Relaxed surfaces of Ba2Pd5Ge4 (Cmce)

Miller indices refer to the conventional cell with roughly a = 10.9 Å, b = 14.2 Å, c = 5.9 Å. A slab's termination, or an adsorbate's site, needn't be the most stable one. Unless it was free, the lattice is the bulk crystal's, which may come from another functional.

A (100) slab with Ba4Pd2 beyond the crystal's formula (Ba12Ge16Pd22), relaxed in r2SCAN:
50
Lattice="5.8937 0 0 0 14.2273 0 0 0 26.8919" pbc="T T F"
Ba 2.649 1.961 8.028
Ba 5.596 5.153 8.028
Ba 0.297 9.075 8.028
Ba 3.244 12.266 8.028
Pd 0 0 8.116
Pd 2.947 7.114 8.116
Ge 5.532 1.826 9.702
Ge 2.586 5.288 9.702
Ge 3.308 8.94 9.702
Ge 0.361 12.401 9.702
Pd 1.461 0.333 10.689
Pd 1.453 3.224 10.705
Pd 4.4 3.89 10.705
Pd 4.408 6.781 10.689
Pd 1.486 7.447 10.689
Pd 1.494 10.338 10.705
Pd 4.441 11.003 10.705
Pd 4.432 13.894 10.689
Ge 3.297 1.76 11.581
Ge 0.35 5.354 11.581
Ge 5.543 8.874 11.581
Ge 2.597 12.467 11.581
Pd 2.947 0 13.446
Ba 0.189 2.026 13.446
Ba 3.135 5.087 13.446
Pd 0 7.114 13.446
Ba 2.758 9.14 13.446
Ba 5.705 12.201 13.446
Ge 3.297 1.76 15.311
Ge 0.35 5.354 15.311
Ge 5.543 8.874 15.311
Ge 2.597 12.467 15.311
Pd 1.461 0.333 16.203
Pd 1.453 3.224 16.187
Pd 4.4 3.89 16.187
Pd 4.408 6.781 16.203
Pd 1.486 7.447 16.203
Pd 1.494 10.338 16.187
Pd 4.441 11.003 16.187
Pd 4.432 13.894 16.203
Ge 5.532 1.826 17.19
Ge 2.586 5.288 17.19
Ge 3.308 8.94 17.19
Ge 0.361 12.401 17.19
Pd 0 0 18.776
Pd 2.947 7.114 18.776
Ba 2.649 1.961 18.863
Ba 5.596 5.153 18.863
Ba 0.297 9.075 18.863
Ba 3.244 12.266 18.863

A (100) slab with Ge4Pd3 beyond the crystal's formula (Ba10Ge24Pd28), relaxed in r2SCAN:
62
Lattice="5.8937 0 0 0 14.2273 0 0 0 32.4378" pbc="T T F"
Ba 2.646 0.669 8.368
Ge 5.496 1.738 9.823
Ge 0.398 12.482 9.825
Ge 2.519 5.308 9.893
Ge 3.357 8.9 9.902
Pd 1.49 3.168 10.649
Pd 4.408 3.876 10.654
Pd 1.516 7.467 10.747
Pd 1.468 10.33 10.686
Pd 4.417 11.04 10.675
Pd 4.355 6.735 10.753
Pd 4.455 13.857 10.842
Pd 1.369 0.354 11.022
Ge 0.336 5.328 11.475
Ge 5.535 8.876 11.472
Ge 3.319 1.798 11.633
Ge 2.586 12.431 11.571
Ba 3.159 5.1 13.427
Pd 5.882 7.121 13.404
Ba 2.723 9.129 13.432
Ba 0.2 2.106 13.475
Ba 5.686 12.154 13.453
Pd 2.959 14.22 13.524
Ge 0.339 5.369 15.296
Ge 5.554 8.863 15.3
Ge 2.596 12.447 15.339
Ge 3.303 1.774 15.352
Pd 1.473 0.339 16.208
Pd 1.471 3.229 16.234
Pd 4.423 3.885 16.204
Pd 4.42 6.774 16.23
Pd 1.472 7.457 16.232
Pd 1.468 10.346 16.211
Pd 4.425 10.995 16.226
Pd 4.422 13.884 16.206
Ge 5.555 1.744 17.142
Ge 2.59 5.339 17.086
Ge 3.298 8.894 17.098
Ge 0.34 12.478 17.138
Pd 2.935 7.121 18.914
Ba 2.734 2.014 19.011
Ba 5.694 5.008 18.963
Ba 0.207 9.187 18.985
Ba 3.171 12.212 19.006
Pd 0.012 14.22 19.034
Ge 2.575 5.316 20.805
Ge 3.308 8.91 20.867
Ge 5.558 1.786 20.962
Ge 0.358 12.465 20.966
Pd 4.524 6.76 21.416
Pd 1.439 7.484 21.595
Pd 1.539 0.379 21.685
Pd 4.378 13.874 21.691
Pd 1.486 3.237 21.784
Pd 4.404 3.946 21.788
Pd 1.477 10.302 21.763
Pd 4.425 11.011 21.752
Ge 3.374 1.806 22.545
Ge 2.536 12.441 22.536
Ge 0.397 5.376 22.614
Ge 5.495 8.859 22.613
Ba 3.248 6.445 24.07
